Relaxed structures from a DFT study of interstitial Si in SiGe (F-43m)

They can include metastable forms and reference structures, such as a clean host or a free molecule. Learned potentials proposed many of the starting structures, and made any amorphous part.

A periodic cell (Ge108Si109, charge +2), relaxed in HSE06:
217
Lattice="-0.0001 0 -16.6403 16.6402 0 0.0001 0 -16.6402 0" pbc="T T T"
Ge 5.535 -16.63 -16.638
Ge 8.318 -13.851 -16.638
Ge 13.879 -8.332 -16.638
Ge 0.009 -5.542 -16.638
Si 1.389 -15.25 -15.253
Si 6.912 -15.225 -15.265
Si 4.156 -12.474 -15.256
Si 9.709 -12.47 -15.254
Si 15.264 -12.472 -15.252
Si 1.396 -9.709 -15.255
Si 6.931 -9.709 -15.252
Si 12.486 -9.711 -15.254
Si 15.283 -6.955 -15.263
Si 4.158 -6.937 -15.251
Si 1.396 -4.159 -15.254
Si 4.156 -1.383 -15.255
Si 15.259 -1.389 -15.261
Si 12.511 -15.22 -15.228
Si 9.69 -6.958 -15.23
Si 6.907 -4.184 -15.229
Si 12.585 -4.211 -15.201
Si 9.638 -1.306 -15.178
Ge 2.775 -16.635 -13.867
Ge 13.884 -16.636 -13.867
Ge 0.007 -13.861 -13.868
Ge 5.536 -13.851 -13.862
Ge 11.093 -13.848 -13.861
Ge 2.777 -11.091 -13.866
Ge 8.32 -11.09 -13.866
Ge 13.874 -11.091 -13.866
Ge 0.017 -8.331 -13.861
Ge 5.546 -8.321 -13.867
Ge 11.102 -8.333 -13.861
Ge 8.315 -5.555 -13.857
Ge 2.777 -5.547 -13.866
Ge 0.009 -2.775 -13.87
Ge 5.535 -2.766 -13.861
Ge 8.248 -16.561 -13.793
Ge 13.945 -5.614 -13.799
Ge 11.106 -2.77 -13.786
Si 4.158 -15.248 -12.48
Si 9.719 -15.225 -12.456
Si 15.267 -15.246 -12.478
Si 1.392 -12.476 -12.48
Si 6.934 -12.473 -12.48
Si 12.488 -12.472 -12.475
Si 4.162 -9.706 -12.48
Si 9.706 -9.709 -12.475
Si 15.26 -9.708 -12.479
Si 12.476 -6.952 -12.461
Si 1.395 -6.934 -12.479
Si 6.927 -6.941 -12.472
Si 4.158 -4.161 -12.476
Si 9.69 -4.183 -12.455
Si 15.283 -4.15 -12.457
Si 1.389 -1.381 -12.482
Si 6.912 -1.393 -12.457
Si 12.511 -1.356 -12.451
Ge 0.007 -16.636 -11.093
Ge 5.536 -16.63 -11.083
Ge 11.093 -16.629 -11.08
Ge 2.776 -13.862 -11.093
Ge 8.316 -13.85 -11.082
Ge 13.873 -13.864 -11.095
Ge 0.006 -11.092 -11.093
Ge 5.548 -11.09 -11.093
Ge 11.098 -11.091 -11.091
Ge 2.778 -8.32 -11.093
Ge 8.322 -8.321 -11.091
Ge 13.878 -8.328 -11.084
Ge 0.017 -5.551 -11.082
Ge 11.102 -5.552 -11.08
Ge 5.546 -5.545 -11.092
Ge 2.773 -2.77 -11.095
Ge 8.318 -2.767 -11.082
Ge 13.879 -2.775 -11.081
Si 1.392 -15.248 -9.708
Si 6.934 -15.248 -9.705
Si 12.488 -15.244 -9.703
Si 4.162 -12.476 -9.708
Si 9.71 -12.472 -9.703
Si 15.26 -12.477 -9.709
Si 1.391 -9.705 -9.708
Si 6.934 -9.706 -9.707
Si 12.485 -9.709 -9.704
Si 4.162 -6.933 -9.707
Si 9.706 -6.937 -9.703
Si 15.26 -6.933 -9.705
Si 1.396 -4.157 -9.704
Si 6.931 -4.161 -9.704
Si 12.486 -4.158 -9.702
Si 4.156 -1.384 -9.705
Si 9.709 -1.382 -9.702
Si 15.264 -1.38 -9.704
Ge 2.777 -16.634 -8.323
Ge 8.32 -16.634 -8.322
Ge 13.874 -16.634 -8.323
Ge 0.006 -13.862 -8.324
Ge 5.548 -13.861 -8.321
Ge 11.098 -13.859 -8.322
Ge 2.777 -11.091 -8.322
Ge 8.32 -11.091 -8.322
Ge 13.874 -11.091 -8.322
Ge 0.006 -8.32 -8.321
Ge 5.548 -8.32 -8.323
Ge 11.098 -8.322 -8.322
Ge 2.777 -5.547 -8.322
Ge 8.32 -5.547 -8.323
Ge 13.874 -5.547 -8.321
Ge 0.008 -2.77 -8.322
Ge 5.545 -2.77 -8.322
Ge 11.098 -2.77 -8.322
Si 4.162 -15.248 -6.938
Si 9.706 -15.244 -6.941
Si 15.26 -15.248 -6.939
Si 1.391 -12.476 -6.937
Si 6.934 -12.475 -6.937
Si 12.485 -12.473 -6.94
Si 4.162 -9.705 -6.936
Si 9.71 -9.71 -6.941
Si 15.26 -9.704 -6.936
Si 1.392 -6.933 -6.937
Si 6.934 -6.933 -6.94
Si 12.488 -6.938 -6.941
Si 4.156 -4.157 -6.939
Si 9.709 -4.159 -6.942
Si 15.264 -4.161 -6.941
Si 1.396 -1.383 -6.941
Si 6.931 -1.38 -6.94
Si 12.486 -1.383 -6.942
Ge 0.017 -16.63 -5.563
Ge 5.546 -16.636 -5.553
Ge 11.102 -16.629 -5.564
Ge 2.778 -13.861 -5.552
Ge 8.322 -13.86 -5.553
Ge 13.878 -13.853 -5.56
Ge 0.006 -11.089 -5.551
Ge 5.548 -11.092 -5.551
Ge 11.098 -11.091 -5.553
Ge 2.776 -8.32 -5.551
Ge 8.316 -8.331 -5.562
Ge 5.536 -5.551 -5.562
Ge 11.093 -5.552 -5.565
Ge 0.007 -5.545 -5.552
Ge 8.318 -2.774 -5.562
Ge 13.879 -2.766 -5.563
Ge 13.873 -8.318 -5.549
Ge 2.773 -2.771 -5.549
Si 1.395 -15.247 -4.165
Si 6.927 -15.241 -4.172
Si 12.476 -15.229 -4.184
Si 4.162 -12.475 -4.165
Si 9.706 -12.472 -4.169
Si 15.26 -12.473 -4.165
Si 1.392 -9.705 -4.164
Si 6.934 -9.708 -4.165
Si 12.488 -9.709 -4.169
Si 9.719 -6.956 -4.188
Si 4.158 -6.933 -4.164
Si 15.267 -6.935 -4.166
Si 1.389 -4.16 -4.162
Si 12.511 -4.185 -4.193
Si 6.912 -4.148 -4.188
Si 4.158 -1.379 -4.169
Si 9.69 -1.358 -4.189
Si 15.283 -1.391 -4.187
Ge 8.248 -5.62 -2.852
Ge 11.106 -2.771 -2.859
Ge 2.777 -16.634 -2.779
Ge 8.315 -16.626 -2.787
Ge 13.946 -16.567 -2.845
Ge 0.018 -13.85 -2.783
Ge 5.546 -13.86 -2.777
Ge 11.102 -13.848 -2.783
Ge 2.777 -11.09 -2.778
Ge 8.321 -11.091 -2.778
Ge 13.874 -11.09 -2.778
Ge 0.007 -8.32 -2.777
Ge 5.536 -8.33 -2.783
Ge 11.093 -8.333 -2.784
Ge 2.775 -5.546 -2.778
Ge 13.884 -5.546 -2.777
Ge 0.009 -2.766 -2.774
Ge 5.535 -2.775 -2.783
Si 9.638 -4.235 -1.466
Si 4.158 -15.244 -1.393
Si 9.69 -15.223 -1.414
Si 15.283 -15.226 -1.381
Si 1.396 -12.472 -1.389
Si 6.931 -12.473 -1.393
Si 12.486 -12.47 -1.39
Si 4.156 -9.707 -1.388
Si 9.709 -9.711 -1.39
Si 15.265 -9.709 -1.393
Si 6.912 -6.956 -1.38
Si 12.511 -6.962 -1.417
Si 1.389 -6.931 -1.392
Si 4.156 -4.158 -1.39
Si 15.259 -4.152 -1.384
Si 1.396 -1.382 -1.391
Si 6.907 -1.357 -1.416
Si 12.585 -1.329 -1.443
Ge 11.106 -16.554 -0.002
Ge 2.773 -13.864 -0.002
Ge 13.879 -13.849 -0.007
Ge 0.008 -11.091 -0.002
Ge 5.545 -11.091 -0.002
Ge 11.098 -11.091 -0.002
Ge 2.773 -8.318 -0.002
Ge 8.318 -8.33 -0.006
Ge 5.535 -5.551 -0.006
Ge 11.106 -5.627 -0.002
Ge 2.775 -2.77 -0.002
Ge 8.236 -2.771 -0.002
Ge 11.082 -2.77 -0.002
Si 13.931 -2.77 -0.002
Ge 0.009 0.001 -0.007

A periodic cell (Ge108Si109, charge +1, net moment 1 μB), relaxed in HSE06:
217
Lattice="-0.0001 0 -16.6403 16.6402 0 0.0001 0 -16.6402 0" pbc="T T T"
Ge 11.09 -16.635 -16.636
Ge 8.327 -13.861 -16.637
Ge 13.873 -13.858 -16.633
Ge 0.004 -11.086 -16.636
Ge 5.557 -11.083 -16.638
Ge 11.093 -11.093 -16.638
Ge 2.78 -8.321 -16.635
Ge 8.316 -8.316 -16.638
Ge 5.548 -5.532 -16.629
Ge 8.325 -2.771 -16.635
Ge 16.636 -16.472 -16.538
Si 2.919 -2.769 -16.538
Si 12.479 -15.246 -15.255
Si 4.17 -6.936 -15.252
Si 1.403 -4.153 -15.269
Si 15.246 -1.405 -15.251
Si 1.445 -15.173 -15.169
Si 6.941 -15.247 -15.249
Si 4.174 -12.467 -15.248
Si 9.711 -12.477 -15.249
Si 15.262 -12.471 -15.246
Si 1.391 -9.703 -15.249
Si 6.939 -9.702 -15.248
Si 12.478 -9.711 -15.247
Si 9.702 -6.938 -15.246
Si 15.241 -6.948 -15.243
Si 6.944 -4.154 -15.242
Si 12.459 -4.179 -15.242
Si 4.221 -1.371 -15.195
Si 9.709 -1.384 -15.249
Ge 8.327 -16.634 -13.862
Ge 13.858 -16.627 -13.864
Ge 5.554 -13.862 -13.863
Ge 11.098 -13.86 -13.865
Ge 2.781 -11.085 -13.862
Ge 8.325 -11.09 -13.865
Ge 13.869 -11.091 -13.861
Ge 0.004 -8.321 -13.862
Ge 5.556 -8.317 -13.863
Ge 11.095 -8.32 -13.864
Ge 2.793 -5.554 -13.863
Ge 8.325 -5.547 -13.86
Ge 13.867 -5.548 -13.86
Ge 11.091 -2.771 -13.861
Ge 0.003 -13.822 -13.821
Ge 0.012 -2.776 -13.842
Ge 5.591 -2.774 -13.821
Ge 2.79 -0.001 -13.833
Si 4.177 -15.243 -12.461
Si 9.714 -15.248 -12.479
Si 15.259 -15.25 -12.476
Si 1.4 -12.45 -12.451
Si 6.94 -12.475 -12.477
Si 12.485 -12.479 -12.477
Si 4.167 -9.699 -12.478
Si 9.709 -9.706 -12.477
Si 15.256 -9.704 -12.475
Si 1.389 -6.929 -12.48
Si 6.936 -6.93 -12.475
Si 12.48 -6.935 -12.476
Si 4.169 -4.158 -12.472
Si 9.709 -4.159 -12.473
Si 15.254 -4.165 -12.469
Si 1.392 -1.383 -12.457
Si 6.961 -1.375 -12.452
Si 12.482 -1.386 -12.478
Ge 0 -16.633 -11.085
Ge 5.56 -16.634 -11.078
Ge 11.098 -16.637 -11.095
Ge 2.781 -13.858 -11.082
Ge 8.327 -13.862 -11.093
Ge 13.869 -13.867 -11.092
Ge 0.002 -11.078 -11.078
Ge 5.552 -11.088 -11.093
Ge 11.096 -11.092 -11.093
Ge 2.778 -8.314 -11.095
Ge 8.322 -8.319 -11.092
Ge 13.868 -8.319 -11.091
Ge 0.005 -5.548 -11.089
Ge 5.549 -5.547 -11.088
Ge 11.095 -5.547 -11.091
Ge 2.782 -2.775 -11.085
Ge 8.334 -2.773 -11.078
Ge 13.868 -2.77 -11.091
Si 12.483 -15.252 -9.707
Si 1.391 -15.248 -9.703
Si 6.945 -15.245 -9.7
Si 4.169 -12.47 -9.701
Si 9.711 -12.477 -9.706
Si 15.257 -12.481 -9.708
Si 1.392 -9.695 -9.704
Si 6.937 -9.703 -9.705
Si 12.481 -9.707 -9.707
Si 4.162 -6.931 -9.705
Si 9.707 -6.932 -9.706
Si 15.255 -6.934 -9.706
Si 1.39 -4.16 -9.704
Si 6.933 -4.158 -9.705
Si 12.481 -4.159 -9.707
Si 4.167 -1.383 -9.702
Si 9.717 -1.383 -9.706
Si 15.254 -1.385 -9.704
Ge 2.778 -16.636 -8.32
Ge 8.334 -16.635 -8.323
Ge 0.003 -13.863 -8.319
Ge 5.556 -13.857 -8.318
Ge 11.097 -13.866 -8.323
Ge 2.779 -11.079 -8.322
Ge 8.323 -11.09 -8.32
Ge 13.867 -11.099 -8.326
Ge 0 -8.321 -8.323
Ge 5.547 -8.317 -8.321
Ge 11.093 -8.321 -8.323
Ge 2.774 -5.548 -8.319
Ge 8.315 -5.548 -8.324
Ge 13.867 -5.547 -8.322
Ge 0 -2.773 -8.321
Ge 5.55 -2.771 -8.317
Ge 11.091 -2.775 -8.324
Ge 13.865 0 -8.321
Si 15.251 -15.25 -6.937
Si 4.167 -15.247 -6.939
Si 9.715 -15.249 -6.932
Si 1.39 -12.467 -6.944
Si 6.94 -12.473 -6.93
Si 12.481 -12.481 -6.936
Si 4.163 -9.696 -6.929
Si 9.708 -9.705 -6.934
Si 15.254 -9.714 -6.947
Si 1.388 -6.942 -6.94
Si 6.931 -6.932 -6.934
Si 12.478 -6.935 -6.939
Si 4.162 -4.161 -6.934
Si 9.697 -4.16 -6.943
Si 15.254 -4.16 -6.936
Si 1.389 -1.385 -6.939
Si 6.948 -1.383 -6.945
Si 12.469 -1.386 -6.943
Ge 5.572 -16.628 -5.566
Ge 2.786 -13.845 -5.565
Ge 0.004 -11.087 -5.555
Ge 11.094 -11.096 -5.552
Ge 8.316 -8.32 -5.551
Ge 13.86 -8.338 -5.566
Ge 11.075 -5.553 -5.564
Ge 16.633 -5.565 -5.562
Ge 2.772 -2.77 -5.553
Ge 13.845 -2.781 -5.565
Ge 0 -0.001 -5.557
Ge 11.098 -16.638 -5.545
Ge 8.329 -13.862 -5.549
Ge 13.869 -13.865 -5.548
Ge 5.551 -11.084 -5.548
Ge 2.776 -8.31 -5.539
Ge 5.547 -5.543 -5.545
Ge 8.321 -2.77 -5.55
Si 1.369 -15.215 -4.198
Si 6.946 -15.244 -4.161
Si 12.482 -15.247 -4.158
Si 4.169 -12.469 -4.161
Si 9.71 -12.477 -4.159
Si 15.253 -12.468 -4.17
Si 1.391 -9.707 -4.164
Si 6.934 -9.701 -4.158
Si 12.476 -9.713 -4.164
Si 15.247 -6.963 -4.182
Si 9.699 -6.937 -4.163
Si 1.403 -4.197 -4.186
Si 6.937 -4.159 -4.162
Si 12.451 -4.168 -4.18
Si 4.203 -1.402 -4.199
Si 9.706 -1.384 -4.164
Si 15.209 -1.366 -4.194
Si 4.164 -6.921 -4.15
Ge 2.9 -16.516 -2.909
Ge 16.476 -2.926 -2.932
Ge 8.328 -16.633 -2.775
Ge 11.096 -13.862 -2.77
Ge 0.012 -13.837 -2.783
Ge 5.591 -13.823 -2.779
Ge 2.781 -11.086 -2.775
Ge 8.324 -11.088 -2.777
Ge 13.867 -11.091 -2.775
Ge 11.059 -8.353 -2.783
Ge 5.55 -8.313 -2.769
Ge 16.637 -8.329 -2.781
Ge 13.749 -5.667 -2.837
Ge 8.32 -5.546 -2.774
Ge 5.565 -2.762 -2.77
Ge 11.084 -2.778 -2.78
Ge 13.86 0.001 -2.763
Ge 2.774 -5.539 -2.75
Si 15.11 -4.304 -1.462
Si 4.218 -15.2 -1.398
Si 9.71 -15.247 -1.386
Si 15.256 -15.222 -1.415
Si 1.396 -12.465 -1.382
Si 6.956 -12.458 -1.38
Si 12.484 -12.476 -1.386
Si 4.167 -9.702 -1.385
Si 9.692 -9.717 -1.382
Si 15.254 -9.709 -1.386
Si 1.389 -6.952 -1.393
Si 12.421 -6.993 -1.379
Si 6.931 -6.923 -1.383
Si 9.704 -4.161 -1.385
Si 4.165 -4.127 -1.376
Si 6.948 -1.378 -1.383
Si 12.46 -1.386 -1.392
Si 1.921 -0.906 -1.039
Ge 0.248 -2.522 -0.513
Ge 5.559 -16.63 -0.004
Ge 2.796 -13.847 -0.006
Ge 13.859 -8.331 -0.001
Ge 11.079 -5.558 -0.001
Ge 16.622 -5.584 -0.02
Ge 13.822 -2.803 -0.02
